Relaxed structures from a DFT study of the coincidence interface of RuAl(110) with Ti-terminated TiN(111)

They can include metastable forms and reference structures, such as a clean host or a free molecule. Learned potentials proposed many of the starting structures, and made any amorphous part.

A slab (Al78N63Ru78Ti84), relaxed in r2SCAN with the first 68 atoms held:
303
Lattice="-2.9827 8.4365 0 -17.8964 -4.2182 0 0 0 33.3844" pbc="T T F"
N -14.607 4.693 12.546
N -14.542 -3.15 12.573
N -17.485 -2.55 12.612
N -9.612 -1.517 12.625
N -12.57 -0.913 12.558
N -15.535 -0.338 12.552
N -18.515 0.249 12.566
N -7.617 0.706 12.648
N -10.617 1.309 12.609
N -13.598 1.882 12.587
N -16.556 2.458 12.596
N -19.497 3.048 12.615
N -8.658 3.514 12.625
N -11.647 4.104 12.573
N -3.624 5.075 12.598
N -4.571 7.875 12.64
N -4.587 0.071 12.673
N -2.596 2.283 12.664
N -5.631 2.909 12.663
N -6.622 5.694 12.656
N -9.627 6.313 12.681
Ti -12.896 -2.577 13.732
Ti -15.791 -1.997 13.742
Ti -18.779 -1.41 13.724
Ti -11.995 2.434 13.706
Ti -14.958 3.036 13.723
Ti -12.997 5.222 13.749
Ti -7.98 -0.922 13.767
Ti -10.929 -0.317 13.771
Ti -13.887 0.222 13.796
Ti -2.849 0.608 13.832
Ti -16.855 0.752 13.805
Ti -5.904 1.202 13.824
Ti -19.837 1.321 13.773
Ti -8.972 1.828 13.802
Ti -3.946 3.429 13.791
Ti -17.883 3.623 13.762
Ti -7.011 4.033 13.819
Ti -20.792 4.231 13.781
Ti -10.038 4.619 13.82
Ti -4.922 6.166 13.755
Ti -7.95 6.827 13.799
Ru -15.34 4.634 15.849
Ru -15.471 -3.628 15.858
Ru -12.335 0.42 15.882
Ru -9.361 0.365 15.882
Ru -15.378 0.53 15.899
Ru -18.414 0.641 15.906
Ru -12.19 4.625 15.936
Ru -3.453 4.837 15.925
Ru -6.486 0.363 15.997
Ru -0.652 0.641 15.957
Ru -9.165 4.66 16.026
Ru -6.303 4.823 15.983
Al -10.859 -1.746 16.138
Al -13.932 -1.592 16.108
Al -17.003 -1.483 16.129
Ru -3.638 0.549 16.061
Al -13.752 2.548 16.131
Al -10.732 2.528 16.13
Al -16.845 2.63 16.15
Al -7.798 2.546 16.199
Al -4.996 2.648 16.233
Al -2.088 2.718 16.183
Al -19.919 2.755 16.176
Al -7.809 -1.768 16.301
Al -4.99 6.977 16.309
Al -7.888 6.814 16.424
Ti -17.889 -4.207 6.595
Ti -12.901 -2.588 6.566
Ti -15.892 -1.996 6.573
Ti -18.882 -1.395 6.596
Ti -7.923 -0.967 6.606
Ti -10.909 -0.367 6.58
Ti -13.898 0.224 6.567
Ti -2.973 0.62 6.616
Ti -16.888 0.816 6.573
Ti -5.943 1.233 6.621
Ti -19.876 1.417 6.594
Ti -8.919 1.842 6.605
Ti -11.902 2.443 6.582
Ti -14.891 3.037 6.57
Ti -3.969 3.433 6.616
Ti -17.883 3.63 6.576
Ti -6.941 4.046 6.621
Ti -9.914 4.655 6.606
Ti -12.895 5.255 6.583
Ti -4.96 6.245 6.615
Ti -7.931 6.86 6.621
N -16.224 -3.675 7.688
N -11.242 -2.048 7.682
N -14.23 -1.456 7.675
N -17.218 -0.862 7.688
N -6.276 -0.439 7.733
N -9.254 0.165 7.707
N -12.239 0.761 7.681
N -1.311 1.148 7.716
N -15.228 1.353 7.674
N -4.291 1.759 7.736
N -18.214 1.95 7.688
N -7.271 2.372 7.731
N -10.25 2.978 7.705
N -13.235 3.574 7.679
N -2.307 3.959 7.712
N -16.222 4.165 7.673
N -5.289 4.571 7.734
N -8.266 5.185 7.731
N -11.243 5.791 7.707
N -3.3 6.774 7.714
N -6.281 7.386 7.736
Ti -14.565 -3.139 8.884
Ti -17.542 -2.545 8.906
Ti -9.59 -1.515 8.906
Ti -12.573 -0.921 8.885
Ti -15.559 -0.326 8.888
Ti -18.542 0.272 8.906
Ti -7.605 0.695 8.938
Ti -10.586 1.295 8.908
Ti -13.571 1.888 8.886
Ti -2.629 2.279 8.935
Ti -16.553 2.482 8.89
Ti -19.532 3.084 8.909
Ti -8.599 3.508 8.941
Ti -11.585 4.112 8.911
Ti -14.568 4.705 8.887
Ti -3.628 5.095 8.931
Ti -6.613 5.707 8.946
Ti -9.594 6.317 8.934
Ti -4.621 7.909 8.935
Ti -4.622 0.087 8.958
Ti -5.614 2.892 8.95
N -12.906 -2.598 10.136
N -15.878 -2.01 10.145
N -13.9 0.213 10.135
N -16.877 0.803 10.142
N -11.921 2.432 10.147
N -14.905 3.02 10.134
N -17.876 3.614 10.146
N -18.863 -1.41 10.167
N -7.937 -0.977 10.189
N -10.921 -0.377 10.154
N -2.961 0.611 10.201
N -5.949 1.226 10.212
N -19.859 1.403 10.165
N -8.936 1.836 10.183
N -3.962 3.417 10.191
N -6.954 4.036 10.202
N -20.851 4.217 10.17
N -9.935 4.65 10.183
N -12.913 5.25 10.151
N -4.95 6.237 10.193
N -7.938 6.85 10.21
Ti -16.206 -3.687 11.409
Ti -11.243 -2.051 11.385
Ti -14.215 -1.461 11.371
Ti -17.205 -0.878 11.384
Ti -6.28 -0.449 11.448
Ti -9.279 0.169 11.422
Ti -12.26 0.762 11.393
Ti -1.286 1.131 11.438
Ti -15.223 1.345 11.402
Ti -18.197 1.918 11.409
Ti -10.279 2.971 11.405
Ti -13.266 3.564 11.368
Ti -2.309 3.938 11.419
Ti -16.226 4.159 11.373
Ti -5.303 4.562 11.446
Ti -11.267 5.785 11.434
Ti -3.273 6.752 11.424
Ti -4.27 1.754 11.478
Ti -7.277 2.362 11.451
Ti -8.295 5.195 11.466
Ti -6.266 7.378 11.458
Al -16.899 -3.65 18.148
Ru -15.395 -1.577 18.148
Ru -12.377 -1.641 18.141
Al -10.866 0.448 18.132
Al -16.878 0.546 18.134
Al -13.86 0.483 18.121
Al -16.867 4.733 18.108
Al -13.843 4.673 18.123
Ru -9.386 -1.673 18.211
Ru -18.389 -1.536 18.194
Al -7.917 0.464 18.215
Al -1.992 0.569 18.231
Ru -15.347 2.603 18.156
Ru -12.338 2.561 18.166
Ru -9.368 2.567 18.204
Ru -6.416 2.605 18.246
Ru -18.372 2.663 18.172
Ru -3.46 2.655 18.234
Al -10.841 4.655 18.212
Al -4.913 4.752 18.229
Al -1.974 4.785 18.161
Ru -3.455 6.902 18.243
Al -4.97 0.513 18.283
Al -7.854 4.698 18.27
Ru -9.395 6.783 18.337
Ru -6.41 6.864 18.339
Al -16.864 -1.58 20.288
Al -13.877 -1.605 20.263
Al -10.898 -1.628 20.294
Ru -18.356 0.533 20.279
Ru -15.365 0.51 20.259
Ru -12.377 0.484 20.262
Ru -9.409 0.477 20.3
Ru -6.434 0.493 20.348
Ru -0.455 0.543 20.304
Al -19.838 2.644 20.321
Al -16.857 2.625 20.274
Al -13.864 2.598 20.275
Al -10.882 2.59 20.309
Al -7.91 2.598 20.347
Al -1.953 2.641 20.33
Ru -18.351 4.744 20.261
Ru -15.366 4.713 20.252
Ru -12.384 4.691 20.288
Ru -9.392 4.698 20.34
Ru -3.43 4.751 20.318
Al -7.931 -1.629 20.374
Ru -3.442 0.527 20.352
Al -4.929 2.623 20.357
Ru -6.403 4.726 20.351
Al -7.906 6.83 20.419
Al -4.911 6.856 20.392
Al -16.851 -3.698 22.396
Ru -18.346 -1.589 22.422
Ru -15.363 -1.597 22.396
Ru -12.388 -1.61 22.401
Ru -9.417 -1.618 22.44
Al -16.856 0.513 22.381
Al -13.873 0.502 22.375
Al -10.898 0.495 22.4
Al -7.925 0.495 22.434
Al -4.932 0.506 22.449
Al -1.936 0.519 22.431
Ru -18.343 2.625 22.413
Ru -15.366 2.612 22.393
Ru -12.385 2.603 22.408
Ru -9.404 2.606 22.442
Al -16.856 4.725 22.374
Al -13.881 4.712 22.385
Al -10.901 4.711 22.418
Al -7.908 4.721 22.446
Al -4.916 4.732 22.443
Al -1.938 4.735 22.414
Ru -6.42 2.613 22.464
Ru -3.435 2.623 22.455
Ru -9.411 6.825 22.476
Ru -6.411 6.839 22.484
Ru -3.422 6.847 22.455
Al -16.851 -1.599 24.513
Al -13.875 -1.604 24.505
Al -10.904 -1.608 24.527
Ru -18.34 0.511 24.501
Ru -15.364 0.507 24.483
Ru -12.39 0.502 24.493
Ru -9.413 0.5 24.519
Ru -6.425 0.504 24.536
Ru -3.431 0.511 24.535
Ru -0.443 0.515 24.516
Al -19.827 2.62 24.539
Al -16.852 2.617 24.508
Al -13.879 2.611 24.504
Al -10.9 2.61 24.529
Al -1.935 2.62 24.541
Ru -18.343 4.729 24.491
Ru -15.369 4.721 24.487
Ru -12.393 4.715 24.505
Ru -9.409 4.718 24.529
Ru -6.416 4.723 24.539
Ru -3.426 4.728 24.528
Al -7.924 -1.608 24.556
Al -7.917 2.612 24.557
Al -4.925 2.616 24.562
Al -7.912 6.833 24.573
Al -4.916 6.837 24.567
Al -16.842 -3.715 26.59
Ru -18.333 -1.601 26.621
Ru -15.363 -1.603 26.604
Ru -12.396 -1.606 26.611
Ru -9.418 -1.605 26.632
Al -16.846 0.507 26.58
Al -13.881 0.504 26.575
Al -10.911 0.503 26.593
Al -7.924 0.506 26.611
Al -4.927 0.505 26.615
Al -1.93 0.504 26.609
Ru -18.332 2.616 26.616
Ru -15.363 2.616 26.603
Ru -12.398 2.613 26.612
Ru -9.418 2.613 26.636
Ru -6.42 2.615 26.648
Ru -3.424 2.616 26.642
Al -16.855 4.724 26.579
Al -13.886 4.727 26.584
Al -10.91 4.725 26.601
Al -7.917 4.724 26.615
Al -4.916 4.727 26.615
Al -1.926 4.725 26.6
Ru -9.412 6.832 26.648
Ru -3.418 6.835 26.641
Ru -6.415 6.834 26.653

A slab (Al78N63Ru78Ti84, net moment 16.5 μB), relaxed in r2SCAN with the first 68 atoms held:
303
Lattice="-2.9827 8.4365 0 -17.8964 -4.2182 0 0 0 33.3844" pbc="T T F"
N -14.607 4.693 12.546
N -14.542 -3.15 12.573
N -17.485 -2.55 12.612
N -9.612 -1.517 12.625
N -12.57 -0.913 12.558
N -15.535 -0.338 12.552
N -18.515 0.249 12.566
N -7.617 0.706 12.648
N -10.617 1.309 12.609
N -13.598 1.882 12.587
N -16.556 2.458 12.596
N -19.497 3.048 12.615
N -8.658 3.514 12.625
N -11.647 4.104 12.573
N -3.624 5.075 12.598
N -4.571 7.875 12.64
N -4.587 0.071 12.673
N -2.596 2.283 12.664
N -5.631 2.909 12.663
N -6.622 5.694 12.656
N -9.627 6.313 12.681
Ti -12.896 -2.577 13.732
Ti -15.791 -1.997 13.742
Ti -18.779 -1.41 13.724
Ti -11.995 2.434 13.706
Ti -14.958 3.036 13.723
Ti -12.997 5.222 13.749
Ti -7.98 -0.922 13.767
Ti -10.929 -0.317 13.771
Ti -13.887 0.222 13.796
Ti -2.849 0.608 13.832
Ti -16.855 0.752 13.805
Ti -5.904 1.202 13.824
Ti -19.837 1.321 13.773
Ti -8.972 1.828 13.802
Ti -3.946 3.429 13.791
Ti -17.883 3.623 13.762
Ti -7.011 4.033 13.819
Ti -20.792 4.231 13.781
Ti -10.038 4.619 13.82
Ti -4.922 6.166 13.755
Ti -7.95 6.827 13.799
Ru -15.34 4.634 15.849
Ru -15.471 -3.628 15.858
Ru -12.335 0.42 15.882
Ru -9.361 0.365 15.882
Ru -15.378 0.53 15.899
Ru -18.414 0.641 15.906
Ru -12.19 4.625 15.936
Ru -3.453 4.837 15.925
Ru -6.486 0.363 15.997
Ru -0.652 0.641 15.957
Ru -9.165 4.66 16.026
Ru -6.303 4.823 15.983
Al -10.859 -1.746 16.138
Al -13.932 -1.592 16.108
Al -17.003 -1.483 16.129
Ru -3.638 0.549 16.061
Al -13.752 2.548 16.131
Al -10.732 2.528 16.13
Al -16.845 2.63 16.15
Al -7.798 2.546 16.199
Al -4.996 2.648 16.233
Al -2.088 2.718 16.183
Al -19.919 2.755 16.176
Al -7.809 -1.768 16.301
Al -4.99 6.977 16.309
Al -7.888 6.814 16.424
Ti -17.889 -4.204 6.591
Ti -12.899 -2.586 6.561
Ti -15.892 -1.992 6.568
Ti -18.881 -1.392 6.591
Ti -7.922 -0.965 6.601
Ti -10.908 -0.365 6.576
Ti -13.898 0.226 6.562
Ti -2.973 0.623 6.611
Ti -16.888 0.818 6.569
Ti -5.944 1.236 6.615
Ti -19.876 1.419 6.589
Ti -8.919 1.844 6.599
Ti -11.9 2.445 6.577
Ti -14.889 3.04 6.565
Ti -3.969 3.436 6.612
Ti -17.882 3.632 6.571
Ti -6.94 4.048 6.617
Ti -9.914 4.657 6.601
Ti -12.895 5.256 6.578
Ti -4.961 6.247 6.61
Ti -7.931 6.862 6.616
N -16.224 -3.674 7.69
N -11.241 -2.048 7.685
N -14.23 -1.456 7.677
N -17.218 -0.861 7.691
N -6.275 -0.439 7.735
N -9.254 0.165 7.709
N -12.239 0.761 7.684
N -1.311 1.149 7.717
N -15.227 1.354 7.676
N -4.291 1.76 7.737
N -18.213 1.951 7.691
N -7.271 2.373 7.733
N -10.25 2.979 7.708
N -13.235 3.574 7.683
N -2.307 3.96 7.714
N -16.222 4.166 7.676
N -5.289 4.572 7.736
N -8.266 5.185 7.733
N -11.243 5.792 7.709
N -3.3 6.775 7.716
N -6.281 7.387 7.738
Ti -14.565 -3.14 8.884
Ti -17.542 -2.546 8.907
Ti -9.59 -1.515 8.906
Ti -12.573 -0.922 8.885
Ti -15.559 -0.326 8.889
Ti -18.543 0.272 8.907
Ti -7.605 0.695 8.938
Ti -10.585 1.294 8.909
Ti -13.57 1.887 8.886
Ti -2.628 2.278 8.935
Ti -16.552 2.482 8.889
Ti -19.532 3.083 8.908
Ti -8.599 3.507 8.942
Ti -11.586 4.111 8.911
Ti -14.569 4.705 8.888
Ti -3.627 5.094 8.932
Ti -6.613 5.707 8.947
Ti -9.594 6.316 8.935
Ti -4.621 7.908 8.936
Ti -4.622 0.086 8.96
Ti -5.613 2.892 8.951
N -12.906 -2.599 10.132
N -15.878 -2.01 10.141
N -13.9 0.212 10.132
N -16.877 0.803 10.139
N -11.922 2.431 10.143
N -14.905 3.019 10.13
N -17.876 3.614 10.142
N -12.913 5.249 10.147
N -18.863 -1.41 10.163
N -7.937 -0.978 10.186
N -10.921 -0.377 10.15
N -2.961 0.61 10.198
N -5.95 1.226 10.208
N -19.859 1.403 10.161
N -8.936 1.835 10.179
N -3.962 3.416 10.187
N -6.954 4.036 10.198
N -20.852 4.217 10.166
N -9.935 4.65 10.18
N -4.95 6.236 10.189
N -7.937 6.85 10.206
Ti -16.206 -3.687 11.411
Ti -11.242 -2.051 11.387
Ti -14.215 -1.461 11.374
Ti -17.205 -0.879 11.386
Ti -9.279 0.17 11.423
Ti -12.26 0.762 11.394
Ti -1.286 1.131 11.439
Ti -15.223 1.345 11.404
Ti -18.197 1.917 11.411
Ti -10.279 2.971 11.408
Ti -13.266 3.564 11.371
Ti -2.309 3.938 11.421
Ti -16.226 4.158 11.376
Ti -5.303 4.562 11.447
Ti -11.267 5.785 11.435
Ti -3.272 6.752 11.426
Ti -6.28 -0.449 11.45
Ti -4.27 1.754 11.479
Ti -7.277 2.361 11.453
Ti -8.296 5.195 11.467
Ti -6.266 7.378 11.46
Al -16.899 -3.65 18.147
Ru -15.395 -1.577 18.148
Ru -12.378 -1.641 18.141
Al -10.866 0.448 18.132
Al -16.879 0.545 18.135
Al -13.86 0.483 18.122
Al -16.868 4.732 18.109
Al -13.844 4.673 18.124
Ru -9.386 -1.673 18.211
Ru -18.39 -1.536 18.194
Al -7.918 0.465 18.216
Al -1.992 0.569 18.231
Ru -15.348 2.603 18.156
Ru -12.338 2.561 18.166
Ru -9.369 2.567 18.205
Ru -6.416 2.606 18.247
Ru -18.372 2.662 18.172
Ru -3.461 2.655 18.234
Al -10.842 4.656 18.213
Al -4.913 4.752 18.23
Al -1.975 4.784 18.161
Ru -3.455 6.903 18.243
Al -4.971 0.513 18.283
Al -7.855 4.698 18.271
Ru -9.395 6.783 18.337
Ru -6.411 6.863 18.34
Al -16.865 -1.58 20.288
Al -13.878 -1.605 20.264
Al -10.899 -1.628 20.295
Ru -18.357 0.532 20.28
Ru -15.366 0.51 20.261
Ru -12.378 0.485 20.263
Ru -9.41 0.477 20.301
Ru -6.435 0.493 20.349
Ru -0.455 0.542 20.304
Al -19.839 2.644 20.322
Al -16.858 2.625 20.275
Al -13.865 2.598 20.276
Al -10.883 2.59 20.309
Al -7.911 2.597 20.348
Al -1.954 2.641 20.33
Ru -18.353 4.744 20.262
Ru -15.366 4.713 20.252
Ru -12.385 4.691 20.289
Ru -9.394 4.698 20.342
Ru -3.431 4.75 20.32
Al -7.932 -1.629 20.375
Ru -3.443 0.526 20.353
Al -4.929 2.623 20.358
Ru -6.404 4.726 20.352
Al -7.907 6.83 20.419
Al -4.912 6.856 20.393
Al -16.853 -3.699 22.398
Ru -18.347 -1.59 22.422
Ru -15.364 -1.598 22.396
Ru -12.389 -1.611 22.401
Ru -9.419 -1.617 22.44
Al -16.858 0.512 22.382
Al -13.873 0.502 22.376
Al -10.9 0.496 22.402
Al -7.926 0.496 22.435
Al -1.937 0.518 22.432
Ru -18.344 2.624 22.414
Ru -15.367 2.611 22.394
Ru -12.386 2.604 22.408
Ru -9.405 2.607 22.442
Al -16.857 4.725 22.375
Al -13.882 4.712 22.387
Al -10.903 4.712 22.42
Al -7.909 4.722 22.448
Al -4.917 4.732 22.445
Al -1.939 4.735 22.416
Al -4.934 0.506 22.45
Ru -6.422 2.614 22.464
Ru -3.435 2.623 22.456
Ru -9.412 6.826 22.476
Ru -6.412 6.84 22.485
Ru -3.423 6.847 22.456
Al -16.852 -1.599 24.512
Al -13.877 -1.604 24.504
Al -10.907 -1.607 24.527
Ru -18.341 0.51 24.504
Ru -15.365 0.506 24.484
Ru -12.392 0.503 24.495
Ru -9.415 0.502 24.521
Ru -6.427 0.506 24.539
Ru -3.432 0.511 24.537
Ru -0.444 0.514 24.518
Al -19.828 2.62 24.539
Al -16.853 2.617 24.508
Al -13.88 2.612 24.504
Al -10.903 2.611 24.528
Al -1.936 2.62 24.541
Ru -18.344 4.729 24.493
Ru -15.371 4.721 24.489
Ru -12.395 4.716 24.508
Ru -9.411 4.719 24.532
Ru -6.418 4.723 24.542
Ru -3.428 4.728 24.531
Al -7.925 -1.607 24.555
Al -7.919 2.613 24.556
Al -4.926 2.617 24.561
Al -7.914 6.833 24.572
Al -4.918 6.837 24.567
Al -16.844 -3.717 26.592
Ru -18.334 -1.601 26.622
Ru -15.364 -1.604 26.606
Ru -12.398 -1.605 26.613
Ru -9.421 -1.605 26.633
Al -16.846 0.507 26.581
Al -13.883 0.504 26.577
Al -10.912 0.504 26.595
Al -7.926 0.505 26.613
Al -4.928 0.505 26.618
Al -1.931 0.504 26.611
Ru -18.332 2.616 26.619
Ru -15.364 2.616 26.604
Ru -12.4 2.613 26.614
Ru -9.419 2.614 26.637
Ru -3.426 2.616 26.644
Al -16.856 4.723 26.58
Al -13.889 4.727 26.587
Al -10.911 4.726 26.604
Al -7.918 4.725 26.618
Al -4.92 4.726 26.618
Al -1.927 4.725 26.603
Ru -3.421 6.834 26.643
Ru -6.423 2.614 26.65
Ru -9.414 6.833 26.651
Ru -6.416 6.834 26.655

A slab (Al78N63Ru78Ti84), relaxed in r2SCAN with the first 68 atoms held:
303
Lattice="-2.9827 8.4365 0 -17.8964 -4.2182 0 0 0 33.726" pbc="T T F"
N -15.535 -0.338 15.144
N -14.607 4.693 15.139
N -14.542 -3.15 15.166
N -17.485 -2.55 15.204
N -9.612 -1.517 15.218
N -12.57 -0.913 15.151
N -18.515 0.249 15.158
N -7.617 0.706 15.24
N -10.617 1.309 15.202
N -13.598 1.882 15.18
N -16.556 2.458 15.189
N -19.497 3.048 15.208
N -8.658 3.514 15.217
N -11.647 4.104 15.166
N -3.624 5.075 15.191
N -6.622 5.694 15.248
N -4.571 7.875 15.232
N -4.587 0.071 15.265
N -2.596 2.283 15.256
N -5.631 2.909 15.255
N -9.627 6.313 15.274
Ti -12.896 -2.577 16.325
Ti -15.791 -1.997 16.334
Ti -18.779 -1.41 16.316
Ti -11.995 2.434 16.299
Ti -14.958 3.036 16.316
Ti -12.997 5.222 16.341
Ti -4.922 6.166 16.348
Ti -7.98 -0.922 16.36
Ti -10.929 -0.317 16.364
Ti -13.887 0.222 16.389
Ti -2.849 0.608 16.424
Ti -16.855 0.752 16.397
Ti -5.904 1.202 16.417
Ti -19.837 1.321 16.365
Ti -8.972 1.828 16.394
Ti -3.946 3.429 16.383
Ti -17.883 3.623 16.355
Ti -7.011 4.033 16.411
Ti -20.792 4.231 16.374
Ti -10.038 4.619 16.413
Ti -7.95 6.827 16.391
Ru -15.34 4.634 18.441
Ru -15.471 -3.628 18.45
Ru -12.335 0.42 18.474
Ru -9.361 0.365 18.474
Ru -15.378 0.53 18.492
Ru -18.414 0.641 18.499
Ru -0.652 0.641 18.55
Ru -12.19 4.625 18.528
Ru -3.453 4.837 18.517
Ru -6.486 0.363 18.589
Ru -9.165 4.66 18.619
Ru -6.303 4.823 18.576
Al -10.859 -1.746 18.731
Al -13.932 -1.592 18.701
Al -17.003 -1.483 18.722
Ru -3.638 0.549 18.653
Al -13.752 2.548 18.724
Al -10.732 2.528 18.723
Al -16.845 2.63 18.742
Al -7.798 2.546 18.791
Al -4.996 2.648 18.826
Al -2.088 2.718 18.776
Al -19.919 2.755 18.768
Al -7.809 -1.768 18.893
Al -4.99 6.977 18.901
Al -7.888 6.814 19.017
Al -14.024 -0.121 6.372
Al -11.217 0.2 6.425
Al -4.832 4.265 6.643
Al -16.894 -0.428 6.699
Al -19.554 3.928 6.727
Al -1.928 4.02 6.719
Al -16.702 4.118 6.678
Al -14.012 4.318 6.677
Al -2.004 -0.315 6.807
Al -7.874 0.368 6.826
Al -11.258 4.292 6.838
Al -8.373 4.266 6.761
Ru -12.371 -1.99 6.942
Al -4.918 -0.025 6.877
Ru -15.24 -2.343 6.954
Ru -12.761 2.137 6.978
Ru -9.73 2.146 7.032
Ru -18.309 -2.57 7.12
Ru -18.29 1.757 7.121
Ru -15.549 1.889 7.095
Ru -3.43 2.032 7.145
Ru -6.553 6.108 7.132
Ru -3.363 6.2 7.078
Ru -9.491 -1.727 7.162
Ru -6.511 2.512 7.152
Ru -9.6 6.456 7.211
Ti -12.94 -2.577 9.095
Ti -15.92 -2.005 9.119
Ti -18.873 -1.415 9.125
Ti -10.864 -0.441 9.1
Ti -0.096 0.044 9.133
Ti -13.893 0.269 9.107
Ti -19.904 1.487 9.128
Ti -11.866 2.454 9.103
Ti -14.86 3 9.085
Ti -3.93 3.379 9.148
Ti -12.879 5.281 9.086
Ti -4.984 6.266 9.125
Ti -7.91 -1.04 9.191
Ti -3.037 0.624 9.167
Ti -16.904 0.906 9.16
Ti -5.963 1.215 9.17
Ti -8.895 1.845 9.177
Ti -17.9 3.61 9.16
Ti -6.88 3.991 9.154
Ti -9.882 4.657 9.207
Ti -7.941 6.812 9.165
N -14.248 -1.436 10.25
N -12.22 0.751 10.235
N -16.264 -3.668 10.26
N -11.244 -2.062 10.271
N -17.245 -0.825 10.285
N -9.257 0.151 10.298
N -1.348 1.16 10.327
N -15.209 1.362 10.3
N -13.202 3.559 10.293
N -2.317 3.989 10.292
N -16.224 4.148 10.254
N -5.279 4.577 10.31
N -8.248 5.169 10.342
N -11.233 5.765 10.333
N -6.278 -0.46 10.372
N -4.303 1.749 10.357
N -18.22 1.978 10.353
N -7.24 2.366 10.382
N -10.21 2.968 10.353
N -3.319 6.8 10.358
N -6.295 7.382 10.369
Ti -14.579 -3.138 11.457
Ti -17.551 -2.526 11.484
Ti -9.587 -1.525 11.505
Ti -12.578 -0.925 11.466
Ti -15.573 -0.321 11.481
Ti -18.561 0.298 11.498
Ti -10.585 1.278 11.484
Ti -13.549 1.869 11.463
Ti -2.636 2.3 11.524
Ti -16.529 2.497 11.491
Ti -19.536 3.114 11.511
Ti -11.58 4.102 11.53
Ti -14.578 4.697 11.452
Ti -3.631 5.107 11.508
Ti -6.613 5.693 11.528
Ti -4.638 7.915 11.548
Ti -4.644 0.085 11.576
Ti -7.612 0.686 11.555
Ti -5.599 2.897 11.557
Ti -8.575 3.507 11.567
Ti -9.583 6.303 11.554
N -12.902 -2.602 12.709
N -15.878 -2.004 12.727
N -10.927 -0.383 12.734
N -13.901 0.21 12.713
N -16.879 0.806 12.733
N -11.918 2.421 12.735
N -14.894 3.022 12.719
N -17.878 3.625 12.732
N -12.916 5.241 12.734
N -17.878 -4.207 12.758
N -18.868 -1.4 12.753
N -7.94 -0.984 12.787
N -2.966 0.619 12.793
N -5.948 1.225 12.809
N -19.867 1.415 12.756
N -8.935 1.825 12.776
N -3.958 3.425 12.781
N -6.946 4.037 12.799
N -9.933 4.643 12.783
N -4.952 6.242 12.782
N -7.931 6.848 12.808
Ti -14.212 -1.462 13.948
Ti -16.21 -3.677 13.996
Ti -11.241 -2.056 13.966
Ti -17.206 -0.877 13.972
Ti -6.283 -0.449 14.046
Ti -9.282 0.166 14.016
Ti -12.259 0.761 13.983
Ti -1.288 1.134 14.026
Ti -15.222 1.345 13.989
Ti -18.195 1.919 13.994
Ti -7.269 2.357 14.037
Ti -10.275 2.965 13.989
Ti -13.27 3.559 13.952
Ti -2.312 3.939 14.006
Ti -16.231 4.166 13.958
Ti -5.303 4.564 14.032
Ti -11.269 5.783 14.026
Ti -3.268 6.752 14.01
Ti -4.265 1.751 14.065
Ti -8.298 5.193 14.058
Ti -6.267 7.377 14.052
Al -16.902 -3.65 20.741
Ru -15.397 -1.578 20.739
Ru -12.378 -1.642 20.733
Al -10.864 0.448 20.727
Al -16.88 0.546 20.725
Al -13.86 0.482 20.712
Ru -15.346 2.604 20.748
Al -16.867 4.733 20.7
Al -13.84 4.673 20.716
Ru -9.384 -1.673 20.806
Ru -18.39 -1.536 20.788
Al -7.916 0.466 20.811
Al -1.994 0.57 20.827
Ru -12.337 2.561 20.759
Ru -9.37 2.567 20.8
Ru -6.416 2.605 20.842
Ru -18.372 2.665 20.765
Ru -3.459 2.656 20.831
Al -10.84 4.656 20.807
Al -4.915 4.751 20.826
Al -1.975 4.785 20.755
Ru -3.456 6.903 20.837
Al -4.969 0.515 20.88
Al -7.855 4.697 20.867
Ru -9.394 6.783 20.934
Ru -6.411 6.863 20.936
Ru -15.366 0.51 22.849
Ru -15.364 4.713 22.844
Al -16.866 -1.581 22.877
Al -13.878 -1.607 22.851
Al -10.896 -1.628 22.886
Ru -18.358 0.534 22.873
Ru -12.376 0.483 22.855
Ru -9.406 0.476 22.9
Ru -0.458 0.541 22.903
Al -19.841 2.644 22.915
Al -16.858 2.625 22.862
Al -13.862 2.598 22.863
Al -10.881 2.589 22.902
Al -7.909 2.598 22.945
Al -1.955 2.642 22.925
Ru -18.354 4.743 22.853
Ru -12.381 4.693 22.885
Ru -9.392 4.701 22.942
Ru -3.433 4.752 22.919
Al -7.928 -1.628 22.972
Ru -6.432 0.491 22.952
Ru -3.442 0.525 22.955
Al -4.931 2.624 22.956
Ru -6.406 4.729 22.955
Al -7.906 6.831 23.02
Al -4.914 6.855 22.992
Al -16.85 -3.697 24.986
Ru -18.343 -1.586 24.994
Ru -15.363 -1.595 24.962
Ru -12.39 -1.612 24.967
Ru -9.42 -1.619 25.017
Al -16.855 0.514 24.963
Al -13.874 0.502 24.955
Al -10.901 0.494 24.991
Al -7.926 0.496 25.038
Al -1.935 0.52 25.035
Ru -18.341 2.627 24.982
Ru -15.366 2.613 24.959
Ru -12.389 2.602 24.979
Ru -9.408 2.605 25.019
Ru -6.421 2.613 25.045
Ru -3.432 2.625 25.034
Al -16.857 4.726 24.954
Al -13.882 4.712 24.972
Al -10.904 4.71 25.018
Al -4.916 4.732 25.05
Al -1.937 4.737 25.008
Ru -3.419 6.85 25.036
Al -4.932 0.507 25.057
Al -7.908 4.72 25.054
Ru -9.412 6.824 25.064
Ru -6.41 6.84 25.074
Al -13.877 -1.603 27.048
Al -16.839 -1.6 27.06
Al -10.919 -1.607 27.075
Al -7.938 -1.608 27.115
Ru -18.327 0.509 27.091
Ru -15.362 0.507 27.065
Ru -12.401 0.503 27.08
Ru -9.427 0.499 27.119
Ru -6.432 0.502 27.147
Ru -3.425 0.514 27.144
Ru -0.428 0.517 27.116
Al -19.812 2.619 27.091
Al -16.847 2.615 27.054
Al -13.887 2.612 27.052
Al -10.916 2.611 27.08
Al -7.924 2.612 27.108
Al -4.922 2.617 27.115
Al -1.923 2.619 27.093
Ru -18.334 4.729 27.078
Ru -15.375 4.72 27.07
Ru -12.408 4.714 27.101
Ru -9.419 4.716 27.136
Ru -3.414 4.729 27.132
Al -7.915 6.833 27.139
Al -4.905 6.838 27.129
Ru -6.415 4.725 27.152
